Relaxed structures: Pbcn Mo2C(010) on F-43m BN(110)

3 cells of Mo2C(010) on 8 of BN(110), with [001] along [1-10]; the film is strained by +2.0% and −1.9% in the plane and +0.0% along its normal. The learned potential PET-MAD placed the film on the substrate, for up to three pairs of terminations. DFT then relaxed up to 6 Å on each side of the interface, with the rest of the substrate held and the rest of the film rigid, and the same atoms of each slab alone.

The interface (88 B, 24 C, 48 Mo and 88 N atoms), relaxed in r2SCAN+rVV10:
248
Lattice="5.1061 0 0 0 14.4423 0 0 0 38.4" pbc="T T F"
N 1.276 2.765 6.642
N 3.829 2.765 6.642
N 1.276 6.375 6.642
N 3.829 6.375 6.642
N 1.276 9.986 6.642
N 3.829 9.986 6.642
N 1.276 13.596 6.642
N 3.829 13.596 6.642
B 2.553 3.421 6.861
B 5.106 3.421 6.861
B 2.553 7.031 6.861
B 5.106 7.031 6.861
B 2.553 10.642 6.861
B 5.106 10.642 6.861
B 2.553 14.253 6.861
B 5.106 14.253 6.861
N 0 0.923 7.883
N 2.553 0.923 7.883
B 1.276 1.801 7.865
B 3.829 1.801 7.865
N 0 4.534 7.883
N 2.553 4.534 7.883
B 1.276 5.412 7.865
B 3.829 5.412 7.865
N 0 8.144 7.883
N 2.553 8.144 7.883
B 1.276 9.022 7.865
B 3.829 9.022 7.865
N 0 11.755 7.883
N 2.553 11.755 7.883
B 1.276 12.633 7.865
B 3.829 12.633 7.865
N 1.276 2.706 9.19
N 3.829 2.706 9.19
B 0 3.607 9.206
B 2.553 3.607 9.206
N 1.276 6.317 9.19
N 3.829 6.317 9.19
B 0 7.217 9.206
B 2.553 7.217 9.206
N 1.276 9.928 9.19
N 3.829 9.928 9.19
B 0 10.828 9.206
B 2.553 10.828 9.206
N 1.276 13.538 9.19
N 3.829 13.538 9.19
B 0 14.439 9.206
B 2.553 14.439 9.206
N 0 0.903 10.458
N 2.553 0.903 10.458
B 1.276 1.805 10.458
B 3.83 1.805 10.458
N 0 4.513 10.458
N 2.553 4.513 10.458
B 1.276 5.416 10.458
B 3.83 5.416 10.458
N 0 8.124 10.458
N 2.553 8.124 10.458
B 1.276 9.026 10.458
B 3.83 9.026 10.458
N 0 11.734 10.458
N 2.553 11.734 10.458
B 1.276 12.637 10.458
B 3.83 12.637 10.458
B 0 0 11.735
B 2.553 0 11.735
N 1.276 2.708 11.735
N 3.83 2.708 11.735
B 0 3.611 11.735
B 2.553 3.611 11.735
N 1.276 6.319 11.735
N 3.83 6.319 11.735
B 0 7.221 11.735
B 2.553 7.221 11.735
N 1.276 9.929 11.735
N 3.83 9.929 11.735
B 0 10.832 11.735
B 2.553 10.832 11.735
N 1.276 13.54 11.735
N 3.83 13.54 11.735
N 0 0.903 13.011
N 2.553 0.903 13.011
B 1.276 1.805 13.011
B 3.83 1.805 13.011
N 0 4.513 13.011
N 2.553 4.513 13.011
B 1.276 5.416 13.011
B 3.83 5.416 13.011
N 0 8.124 13.011
N 2.553 8.124 13.011
B 1.276 9.026 13.011
B 3.83 9.026 13.011
N 0 11.734 13.011
N 2.553 11.734 13.011
B 1.276 12.637 13.011
B 3.83 12.637 13.011
B 0 0 14.288
B 2.553 0 14.288
N 1.276 2.708 14.288
N 3.83 2.708 14.288
B 0 3.611 14.288
B 2.553 3.611 14.288
N 1.276 6.319 14.288
N 3.83 6.319 14.288
B 0 7.221 14.288
B 2.553 7.221 14.288
N 1.276 9.929 14.288
N 3.83 9.929 14.288
B 0 10.832 14.288
B 2.553 10.832 14.288
N 1.276 13.54 14.288
N 3.83 13.54 14.288
N 0 0.903 15.564
N 2.553 0.903 15.564
B 1.276 1.805 15.564
B 3.83 1.805 15.564
N 0 4.513 15.564
N 2.553 4.513 15.564
B 1.276 5.416 15.564
B 3.83 5.416 15.564
N 0 8.124 15.564
N 2.553 8.124 15.564
B 1.276 9.026 15.564
B 3.83 9.026 15.564
N 0 11.734 15.564
N 2.553 11.734 15.564
B 1.276 12.637 15.564
B 3.83 12.637 15.564
N 1.274 2.706 16.817
N 3.832 2.702 16.81
B 0.002 3.596 16.801
B 2.557 3.604 16.814
N 1.281 6.313 16.837
N 3.837 6.317 16.826
B 2.558 7.22 16.838
N 1.268 13.536 16.833
B 2.543 14.439 16.825
B 5.103 14.43 16.815
B 0.006 7.22 16.868
N 1.275 9.928 16.863
N 3.833 9.933 16.871
B 0 10.827 16.87
B 2.551 10.829 16.854
N 3.826 13.538 16.852
N 2.535 0.938 18.074
N 5.102 0.914 18.105
B 1.279 1.803 18.099
B 3.816 1.795 18.082
N 2.575 4.503 18.078
N 5.104 4.495 18.104
B 1.305 5.377 18.118
B 3.83 5.385 18.087
N 2.563 8.14 18.134
B 1.264 12.642 18.134
N 0.007 8.112 18.193
B 1.268 9.014 18.176
B 3.841 9.015 18.201
N 2.538 11.769 18.151
N 5.103 11.758 18.185
B 3.821 12.635 18.164
B 5.09 3.418 19.14
B 5.077 14.327 19.205
B 2.524 0.043 19.308
N 3.828 2.677 19.331
N 1.291 2.784 19.309
B 2.59 3.544 19.262
N 1.339 6.25 19.332
N 3.839 6.276 19.285
B 2.556 7.123 19.272
N 1.281 9.891 19.44
N 3.815 9.995 19.426
B 2.507 10.79 19.351
N 1.261 13.629 19.36
N 3.792 13.695 19.428
B 0.038 7.042 19.465
B 0.025 10.794 19.492
C 0.164 11.687 21.064
Mo 3.498 1.085 21.184
Mo 3.198 6.146 21.238
C 4.997 7.319 21.178
Mo 1.621 8.319 21.233
Mo 1.863 12.796 21.22
Mo 1.716 3.24 21.353
Mo 3.507 10.745 21.382
C 0.028 2.152 21.502
C 2.503 4.686 22.615
C 2.659 14.196 22.609
Mo 0.757 5.901 22.725
C 2.549 9.473 22.719
Mo 4.384 13.022 22.72
Mo 0.951 0.975 22.825
Mo 4.249 3.44 22.789
Mo 4.186 8.227 22.851
Mo 0.919 10.724 22.873
Mo 3.464 1.027 24.169
Mo 1.692 3.445 24.247
Mo 3.365 5.867 24.196
Mo 1.67 8.21 24.184
Mo 1.765 13.001 24.18
C 5.093 4.671 24.256
C 0.013 9.441 24.285
Mo 3.451 10.673 24.257
C 0.047 14.226 24.274
C 2.584 2.219 25.736
Mo 4.27 3.445 25.746
Mo 0.859 5.848 25.735
Mo 4.283 13.05 25.74
Mo 0.899 1.005 25.753
C 2.556 7.042 25.757
Mo 4.228 8.264 25.786
Mo 0.895 10.628 25.781
C 2.571 11.867 25.772
Mo 3.437 0.999 27.247
Mo 1.706 3.454 27.246
Mo 3.437 5.813 27.247
Mo 1.706 8.268 27.246
Mo 3.437 10.627 27.247
Mo 1.706 13.082 27.246
C 0.017 2.227 27.253
C 0.017 7.041 27.253
C 0.017 11.855 27.253
Mo 0.882 1.039 28.788
Mo 4.253 3.416 28.785
C 2.568 4.636 28.758
Mo 0.882 5.853 28.788
Mo 4.253 8.23 28.785
C 2.568 9.45 28.758
Mo 0.882 10.667 28.788
Mo 4.253 13.044 28.785
C 2.568 14.264 28.758
Mo 3.437 1.057 30.231
Mo 1.702 3.397 30.227
Mo 3.437 5.871 30.231
Mo 1.702 8.212 30.227
Mo 3.437 10.685 30.231
Mo 1.702 13.026 30.227
C 0.013 4.63 30.312
C 0.013 9.444 30.312
C 0.013 14.258 30.312
Mo 0.872 1.228 31.607
Mo 4.267 3.216 31.608
Mo 0.872 6.042 31.607
Mo 4.267 8.03 31.608
Mo 0.872 10.856 31.607
Mo 4.267 12.844 31.608
C 2.564 2.23 31.812
C 2.564 7.044 31.812
C 2.564 11.858 31.812

The strained slab of Pbcn Mo2C(010) alone (24 C and 48 Mo atoms), relaxed in r2SCAN+rVV10:
72
Lattice="5.1061 0 0 0 14.4423 0 0 0 24" pbc="T T F"
C 0.192 2.177 6.64
C 0.193 6.991 6.64
C 0.192 11.805 6.64
Mo 3.587 1.231 6.83
Mo 1.908 3.116 6.829
Mo 3.587 6.046 6.83
Mo 1.908 7.931 6.829
Mo 3.587 10.86 6.83
Mo 1.908 12.744 6.829
C 2.747 4.581 8.114
C 2.747 9.396 8.114
C 2.747 14.209 8.114
Mo 1.067 1.01 8.291
Mo 4.427 3.34 8.293
Mo 1.067 5.825 8.292
Mo 4.427 8.155 8.293
Mo 1.067 10.639 8.292
Mo 4.427 12.969 8.293
Mo 3.617 1.005 9.688
Mo 1.878 3.346 9.687
C 0.194 4.583 9.749
Mo 3.617 5.819 9.688
Mo 1.878 8.161 9.688
C 0.194 9.397 9.749
Mo 3.617 10.633 9.688
Mo 1.878 12.975 9.688
C 0.194 14.211 9.749
Mo 1.06 0.959 11.246
C 2.747 2.175 11.243
Mo 4.434 3.393 11.247
Mo 1.06 5.773 11.246
C 2.747 6.989 11.243
Mo 4.434 8.207 11.247
Mo 1.06 10.587 11.246
C 2.747 11.803 11.243
Mo 4.434 13.021 11.247
Mo 3.614 0.948 12.738
C 0.194 2.176 12.745
Mo 1.882 3.403 12.737
Mo 3.614 5.762 12.738
C 0.194 6.991 12.745
Mo 1.882 8.217 12.737
Mo 3.614 10.576 12.738
C 0.194 11.805 12.745
Mo 1.882 13.032 12.737
C 2.745 4.585 14.249
C 2.745 9.4 14.249
C 2.745 14.214 14.249
Mo 1.058 0.988 14.279
Mo 4.429 3.365 14.276
Mo 1.058 5.802 14.279
Mo 4.429 8.179 14.276
Mo 1.058 10.616 14.279
Mo 4.429 12.994 14.276
Mo 3.614 1.006 15.722
Mo 1.879 3.347 15.718
Mo 3.614 5.82 15.722
Mo 1.879 8.161 15.718
Mo 3.614 10.634 15.722
Mo 1.879 12.975 15.718
C 0.19 4.579 15.803
C 0.19 9.393 15.803
C 0.19 14.207 15.803
Mo 1.048 1.177 17.099
Mo 4.443 3.165 17.099
Mo 1.048 5.991 17.099
Mo 4.443 7.979 17.099
Mo 1.048 10.805 17.099
Mo 4.443 12.793 17.099
C 2.741 2.179 17.303
C 2.741 6.993 17.303
C 2.741 11.807 17.303

The interface (88 B, 24 C, 48 Mo and 88 N atoms), relaxed in r2SCAN+rVV10:
248
Lattice="5.1061 0 0 0 14.4423 0 0 0 38.4" pbc="T T F"
N 1.276 2.765 6.614
N 3.829 2.765 6.614
N 1.276 6.375 6.614
N 3.829 6.375 6.614
N 1.276 9.986 6.614
N 3.829 9.986 6.614
N 1.276 13.596 6.614
N 3.829 13.596 6.614
B 2.553 3.421 6.833
B 5.106 3.421 6.833
B 2.553 7.031 6.833
B 5.106 7.031 6.833
B 2.553 10.642 6.833
B 5.106 10.642 6.833
B 2.553 14.253 6.833
B 5.106 14.253 6.833
B 1.276 1.801 7.837
B 3.829 1.801 7.837
B 1.276 5.412 7.837
B 3.829 5.412 7.837
B 1.276 9.022 7.837
B 3.829 9.022 7.837
B 1.276 12.633 7.837
B 3.829 12.633 7.837
N 0 0.923 7.854
N 2.553 0.923 7.854
N 0 4.534 7.854
N 2.553 4.534 7.854
N 0 8.144 7.854
N 2.553 8.144 7.854
N 0 11.755 7.854
N 2.553 11.755 7.854
N 1.276 2.706 9.162
N 3.829 2.706 9.162
B 0 3.607 9.178
B 2.553 3.607 9.178
N 1.276 6.317 9.162
N 3.829 6.317 9.162
B 0 7.217 9.178
B 2.553 7.217 9.178
N 1.276 9.928 9.162
N 3.829 9.928 9.162
B 0 10.828 9.178
B 2.553 10.828 9.178
N 1.276 13.538 9.162
N 3.829 13.538 9.162
B 0 14.439 9.178
B 2.553 14.439 9.178
N 0 0.903 10.43
N 2.553 0.903 10.43
B 1.276 1.805 10.43
B 3.83 1.805 10.43
N 0 4.513 10.43
N 2.553 4.513 10.43
B 1.276 5.416 10.43
B 3.83 5.416 10.43
N 0 8.124 10.43
N 2.553 8.124 10.43
B 1.276 9.026 10.43
B 3.83 9.026 10.43
N 0 11.734 10.43
N 2.553 11.734 10.43
B 1.276 12.637 10.43
B 3.83 12.637 10.43
B 0 0 11.707
B 2.553 0 11.707
N 1.276 2.708 11.707
N 3.83 2.708 11.707
B 0 3.611 11.707
B 2.553 3.611 11.707
N 1.276 6.319 11.707
N 3.83 6.319 11.707
B 0 7.221 11.707
B 2.553 7.221 11.707
N 1.276 9.929 11.707
N 3.83 9.929 11.707
B 0 10.832 11.707
B 2.553 10.832 11.707
N 1.276 13.54 11.707
N 3.83 13.54 11.707
N 0 0.903 12.983
N 2.553 0.903 12.983
B 1.276 1.805 12.983
B 3.83 1.805 12.983
N 0 4.513 12.983
N 2.553 4.513 12.983
B 1.276 5.416 12.983
B 3.83 5.416 12.983
N 0 8.124 12.983
N 2.553 8.124 12.983
B 1.276 9.026 12.983
B 3.83 9.026 12.983
N 0 11.734 12.983
N 2.553 11.734 12.983
B 1.276 12.637 12.983
B 3.83 12.637 12.983
B 0 0 14.259
B 2.553 0 14.259
N 1.276 2.708 14.259
N 3.83 2.708 14.259
B 0 3.611 14.259
B 2.553 3.611 14.259
N 1.276 6.319 14.259
N 3.83 6.319 14.259
B 0 7.221 14.259
B 2.553 7.221 14.259
N 1.276 9.929 14.259
N 3.83 9.929 14.259
B 0 10.832 14.259
B 2.553 10.832 14.259
N 1.276 13.54 14.259
N 3.83 13.54 14.259
N 0 0.903 15.536
N 2.553 0.903 15.536
B 1.276 1.805 15.536
B 3.83 1.805 15.536
N 0 4.513 15.536
N 2.553 4.513 15.536
B 1.276 5.416 15.536
B 3.83 5.416 15.536
N 0 8.124 15.536
N 2.553 8.124 15.536
B 1.276 9.026 15.536
B 3.83 9.026 15.536
N 0 11.734 15.536
N 2.553 11.734 15.536
B 1.276 12.637 15.536
B 3.83 12.637 15.536
N 1.279 2.702 16.836
N 3.837 2.708 16.834
B 0.009 3.605 16.837
B 2.556 3.604 16.825
N 1.281 6.315 16.835
N 3.837 6.316 16.808
B 0.001 7.212 16.792
B 2.562 7.218 16.802
N 1.276 9.925 16.782
N 3.828 9.934 16.796
B 0.001 10.818 16.775
B 2.547 10.828 16.789
N 1.273 13.538 16.793
N 3.825 13.531 16.805
B 2.551 14.436 16.798
B 5.103 14.436 16.827
B 1.275 12.605 18.046
N 2.547 0.911 18.106
N 5.103 0.884 18.149
B 3.842 1.787 18.14
N 2.569 4.537 18.137
B 3.843 5.41 18.11
N 2.567 8.164 18.059
N 5.095 8.155 18.071
B 1.283 9.027 18.064
B 3.817 9.039 18.088
N 2.529 11.728 18.053
N 5.105 11.723 18.074
B 3.804 12.595 18.084
B 1.267 1.78 18.152
N 0.005 4.524 18.153
B 1.283 5.409 18.16
B 0.013 10.661 19.139
B 0.015 7.131 19.169
B 2.554 14.305 19.201
B 2.588 3.532 19.315
N 3.831 6.397 19.315
B 2.567 7.223 19.26
N 1.272 9.905 19.299
N 3.808 10.027 19.306
B 2.504 10.791 19.28
N 1.279 13.51 19.26
N 3.772 13.496 19.284
N 1.302 2.74 19.355
N 3.832 2.665 19.413
B 5.105 3.557 19.437
N 1.288 6.486 19.369
B 5.067 14.271 19.399
C 5.043 4.434 21.003
Mo 1.508 8.062 21.182
Mo 1.828 12.953 21.202
C 0.172 14.399 21.154
Mo 3.695 1.166 21.261
Mo 3.559 5.741 21.316
Mo 1.531 3.252 21.385
C 5.077 9.298 21.433
Mo 3.523 10.587 21.354
Mo 0.83 5.755 22.632
C 2.544 9.344 22.627
Mo 4.39 12.972 22.597
C 2.713 14.208 22.553
Mo 1.017 0.996 22.72
Mo 4.246 3.331 22.743
C 2.545 4.554 22.652
Mo 4.162 8.059 22.713
Mo 0.912 10.604 22.702
Mo 3.476 0.904 24.205
C 0.059 2.131 24.222
C 0.025 6.922 24.204
Mo 1.705 8.163 24.205
C 0.048 11.809 24.191
Mo 1.768 13.04 24.207
Mo 1.739 3.376 24.252
Mo 3.45 5.679 24.273
Mo 3.475 10.512 24.279
Mo 0.915 0.896 25.702
C 2.599 2.125 25.7
Mo 4.294 3.35 25.719
Mo 0.881 5.726 25.697
C 2.585 6.946 25.685
Mo 4.267 8.182 25.684
Mo 0.908 10.536 25.683
C 2.597 11.78 25.677
Mo 4.298 12.998 25.673
Mo 3.454 0.955 27.227
Mo 1.732 3.315 27.221
C 0.04 4.541 27.226
Mo 3.454 5.769 27.227
Mo 1.732 8.129 27.221
C 0.04 9.355 27.226
Mo 3.454 10.583 27.227
Mo 1.732 12.943 27.221
C 0.04 14.169 27.226
Mo 0.895 0.961 28.696
Mo 4.294 3.306 28.695
C 2.593 4.537 28.688
Mo 0.895 5.775 28.696
Mo 4.294 8.12 28.695
C 2.593 9.351 28.688
Mo 0.895 10.589 28.696
Mo 4.294 12.935 28.695
C 2.593 14.165 28.688
Mo 3.468 0.848 30.265
C 0.045 2.133 30.283
Mo 1.729 3.417 30.267
Mo 3.468 5.662 30.265
C 0.045 6.948 30.283
Mo 1.729 8.231 30.267
Mo 3.468 10.476 30.265
C 0.045 11.762 30.283
Mo 1.729 13.045 30.267
Mo 1.078 0.856 31.476
Mo 4.122 3.41 31.479
Mo 1.078 5.67 31.476
Mo 4.122 8.225 31.479
Mo 1.078 10.484 31.476
Mo 4.122 13.039 31.479
C 2.598 2.135 31.82
C 2.598 6.949 31.82
C 2.598 11.763 31.82

The strained slab of Pbcn Mo2C(010) alone (24 C and 48 Mo atoms), relaxed in r2SCAN+rVV10:
72
Lattice="5.1061 0 0 0 14.4423 0 0 0 24" pbc="T T F"
C 0.073 4.67 6.69
C 0.073 9.484 6.69
C 0.073 14.298 6.69
Mo 3.654 1.145 6.991
Mo 1.597 3.381 6.99
Mo 3.654 5.959 6.991
Mo 1.597 8.195 6.991
Mo 3.654 10.773 6.991
Mo 1.597 13.009 6.991
Mo 0.958 1.15 8.175
Mo 4.294 3.376 8.175
C 2.626 4.67 8.177
Mo 0.958 5.964 8.175
Mo 4.295 8.19 8.175
C 2.626 9.484 8.177
Mo 0.958 10.778 8.175
Mo 4.294 13.004 8.175
C 2.626 14.298 8.177
C 0.073 2.263 9.74
C 0.073 7.077 9.74
C 0.073 11.891 9.74
Mo 3.477 0.995 9.786
Mo 1.776 3.531 9.786
Mo 3.477 5.809 9.786
Mo 1.776 8.345 9.786
Mo 3.476 10.623 9.786
Mo 1.776 13.159 9.786
Mo 0.924 1.044 11.25
C 2.626 2.262 11.227
Mo 4.328 3.483 11.249
Mo 0.924 5.858 11.25
C 2.626 7.076 11.227
Mo 4.328 8.297 11.249
Mo 0.924 10.672 11.25
C 2.626 11.891 11.227
Mo 4.328 13.111 11.249
Mo 3.487 1.084 12.773
Mo 1.765 3.444 12.768
C 0.072 4.67 12.773
Mo 3.487 5.898 12.773
Mo 1.765 8.258 12.768
C 0.072 9.484 12.773
Mo 3.487 10.712 12.773
Mo 1.765 13.072 12.768
C 0.072 14.298 12.773
Mo 0.928 1.09 14.243
Mo 4.327 3.435 14.242
C 2.626 4.666 14.235
Mo 0.928 5.904 14.243
Mo 4.327 8.249 14.242
C 2.626 9.48 14.235
Mo 0.928 10.718 14.243
Mo 4.327 13.064 14.242
C 2.626 14.294 14.235
Mo 3.501 0.977 15.812
C 0.078 2.263 15.829
Mo 1.762 3.546 15.814
Mo 3.501 5.791 15.812
C 0.078 7.077 15.829
Mo 1.762 8.36 15.814
Mo 3.501 10.605 15.812
C 0.078 11.891 15.829
Mo 1.762 13.174 15.814
Mo 1.111 0.985 17.023
Mo 4.155 3.54 17.025
Mo 1.111 5.799 17.023
Mo 4.155 8.354 17.025
Mo 1.111 10.613 17.023
Mo 4.155 13.168 17.025
C 2.631 2.264 17.367
C 2.631 7.078 17.367
C 2.631 11.892 17.367
